Relaxed point defects in Ca3Mn2Si4O14 (C2/c)

Each is one defect in a periodic cell, named by the atoms that it adds and removes. Nearby atoms may have rearranged, and its site needn't be the most stable one. Unless it was free, the lattice is the bulk crystal's, which may come from another functional.

One O vacancy (Ca18Mn12O83Si24, net moment 50 μB), relaxed in r2SCAN+U:
137
Lattice="5.4817 0 -8.4124 -8.4545 -11.467 -0.0113 -25.3635 -11.467 -0.034" pbc="T T T"
O -26.606 -21.664 -8.388
O -21.362 -17.499 -8.411
O -12.915 -13.709 -8.402
O -18.265 -13.043 -8.404
O -1.457 -5.402 -8.4
Mn -2.974 -3.845 -8.413
O -18.239 -17.875 -8.296
O -9.801 -14.06 -8.291
Ca -6.504 -11.194 -8.173
Ca -23.425 -18.82 -8.082
Ca -14.982 -15.048 -8.081
O -9.123 -11.543 -7.675
O -25.985 -19.17 -7.649
O -17.524 -15.36 -7.645
Si -18.484 -14.077 -7.193
Si -10.085 -10.256 -7.226
Si -1.617 -6.434 -7.174
Si -26.172 -20.729 -7.145
Si -17.734 -16.909 -7.117
Si -9.298 -13.089 -7.114
O -23.933 -16.892 -6.925
O -19.99 -14.535 -6.893
O -15.472 -13.088 -6.891
O -11.582 -10.729 -6.881
O -16.152 -9.771 -6.873
O -7.031 -9.262 -6.912
O -7.703 -5.918 -6.888
O 0.719 -2.132 -6.883
O -3.108 -6.932 -6.827
O -19.929 -11.705 -6.668
O -11.523 -7.934 -6.616
O -3.061 -4.126 -6.582
Mn -21.239 -13.06 -6.434
Ca -4.362 -8.914 -6.364
Ca -21.208 -16.447 -6.332
Ca -12.728 -12.685 -6.312
O -5.629 -11.772 -6.261
Mn -12.8 -9.281 -6.332
Mn -4.341 -5.482 -6.312
O -22.556 -19.423 -6.057
O -14.086 -15.602 -6.052
O -22.45 -14.533 -5.852
O -27.002 -20.74 -5.782
O -18.569 -16.883 -5.755
O -14.001 -10.749 -5.787
O -9.43 -9.744 -5.793
O -5.566 -6.934 -5.791
O -17.858 -13.573 -5.737
O -10.122 -13.07 -5.743
O -0.967 -5.906 -5.737
Si -24.747 -16.906 -5.552
Si -16.281 -13.094 -5.51
Si -7.864 -9.246 -5.547
Si 1.418 -2.608 -5.453
Si -15.489 -10.257 -5.426
Si -7.056 -6.43 -5.446
O -24.905 -15.359 -5.006
O -16.456 -11.544 -4.977
O -8.06 -7.692 -5.027
Ca -19.069 -11.21 -4.608
Ca -10.617 -7.359 -4.579
Ca -2.133 -3.591 -4.567
O -24.26 -17.888 -4.379
O -29.622 -21.293 -4.258
O -15.785 -14.066 -4.339
Mn -5.747 -11.437 -4.326
O -7.399 -10.154 -4.305
Mn -22.61 -19.09 -4.226
O -21.151 -17.468 -4.249
O -12.665 -13.707 -4.234
O -15.64 -9.246 -4.182
O -7.214 -5.407 -4.211
Mn -5.698 -3.843 -4.207
O 1.256 -1.581 -4.224
O -20.939 -12.616 -4.094
O -12.494 -8.847 -4.088
O -4.065 -5.086 -4.063
Ca -26.157 -19.38 -3.894
Ca -17.751 -15.52 -3.886
Ca -9.219 -11.723 -3.858
O -20.364 -15.154 -3.462
O -11.852 -11.386 -3.461
O -28.641 -19.027 -3.385
Si -29.706 -20.252 -3.04
Si -21.319 -16.441 -3.014
Si -12.807 -12.677 -3.005
Si -20.496 -13.603 -2.919
Si -12.008 -9.832 -2.916
Si -3.531 -5.998 -2.854
O -9.891 -5.976 -2.753
O -1.325 -2.249 -2.752
O -27.335 -16.939 -2.686
O -22.814 -15.959 -2.674
O -18.899 -13.211 -2.659
O -18.25 -9.874 -2.731
O -10.416 -9.386 -2.675
O -5.793 -8.217 -2.671
O -14.302 -12.222 -2.633
O -14.233 -7.298 -2.389
O -5.781 -3.575 -2.366
Mn -23.993 -17.435 -2.127
Ca -24.097 -14.004 -2.137
Mn -15.523 -13.69 -2.108
Ca -15.523 -10.301 -2.117
Mn -7.142 -9.647 -2.143
Ca -7.038 -6.316 -2.096
O -25.288 -18.784 -1.87
O -7.98 -11.483 -1.918
O -16.811 -15.046 -1.849
O -29.148 -20.974 -1.635
O -20.67 -16.904 -1.552
O -25.199 -15.984 -1.559
O -21.34 -13.525 -1.56
O -12.137 -13.178 -1.568
O -16.748 -12.225 -1.59
O -12.851 -9.832 -1.56
O -8.391 -8.14 -1.546
O -4.331 -5.994 -1.474
Si -19.076 -9.867 -1.365
Si -10.656 -5.981 -1.356
Si -2.106 -2.199 -1.36
Si -26.692 -16.471 -1.23
Si -18.242 -12.692 -1.23
Si -9.832 -8.748 -1.243
O -19.199 -11.404 -0.768
O -10.901 -7.538 -0.836
O -2.291 -3.719 -0.745
Ca -13.372 -7.893 -0.36
Ca -4.869 -4.051 -0.31
Ca -21.717 -11.725 -0.194
O -18.618 -8.849 -0.209
O -10.102 -5.071 -0.154
O -1.535 -1.201 -0.248
Mn -25.236 -11.506 -0.107
O -9.892 -9.846 -0.074
O -15.434 -9.237 -0.057
Mn -25.379 -19.103 -0.046
